Relaxed crystal structures

CsTlI4 (P21/c), relaxed in r2SCAN+rVV10:
{"group": "P2_1/c", "cell": {"a": 7.224, "b": 18.66, "c": 8.445, "beta": 104.43}, "sites": [["Cs", "4e", 0.1898, 0.1322, 0.2902], ["Tl", "4e", 0.1876, 0.6276, 0.7965], ["I", "4e", 0.209, 0.1564, 0.7931], ["I", "4e", 0.2758, 0.5459, 0.0857], ["I", "4e", 0.2768, 0.5441, 0.5521], ["I", "4e", 0.3492, 0.7367, 0.3635]]}

CsTlBr4 (P21/c), relaxed in r2SCAN+rVV10:
{"group": "P2_1/c", "cell": {"a": 6.505, "b": 17.697, "c": 7.788, "beta": 100.27}, "sites": [["Cs", "4e", 0.2088, 0.1333, 0.2697], ["Tl", "4e", 0.1891, 0.6294, 0.8016], ["Br", "4e", 0.2142, 0.1569, 0.7745], ["Br", "4e", 0.2662, 0.5471, 0.0836], ["Br", "4e", 0.2765, 0.5484, 0.5508], ["Br", "4e", 0.3332, 0.7374, 0.3887]]}

LiTlI4 (I-4), relaxed in r2SCAN+rVV10:
{"group": "I-4", "cell": {"a": 6.266, "c": 12.186}, "sites": [["Li", "2a", 0, 0, 0], ["Tl", "2c", 0, 0.5, 0.25], ["I", "8g", 0.2728, 0.2503, 0.119]]}

KTlBr4 (I4mm), relaxed in r2SCAN+rVV10:
{"group": "I4mm", "cell": {"a": 4.418, "c": 21.456}, "sites": [["K", "2a", 0, 0, 0], ["Tl", "2a", 0, 0, 0.3011], ["Br", "2a", 0, 0, 0.4546], ["Br", "2a", 0, 0, 0.5918], ["Br", "2a", 0, 0, 0.7063], ["Br", "2a", 0, 0, 0.8427]]}

KTlI4 (I4mm), relaxed in r2SCAN+rVV10:
{"group": "I4mm", "cell": {"a": 4.634, "c": 23.988}, "sites": [["K", "2a", 0, 0, 0], ["Tl", "2a", 0, 0, 0.295], ["I", "2a", 0, 0, 0.4473], ["I", "2a", 0, 0, 0.5859], ["I", "2a", 0, 0, 0.705], ["I", "2a", 0, 0, 0.8394]]}

RbTlAt4 (I4mm), relaxed in r2SCAN+rVV10:
{"group": "I4mm", "cell": {"a": 4.791, "c": 24.898}, "sites": [["Rb", "2a", 0, 0, 0], ["Tl", "2a", 0, 0, 0.2914], ["At", "2a", 0, 0, 0.4369], ["At", "2a", 0, 0, 0.5791], ["At", "2a", 0, 0, 0.7014], ["At", "2a", 0, 0, 0.8328]]}
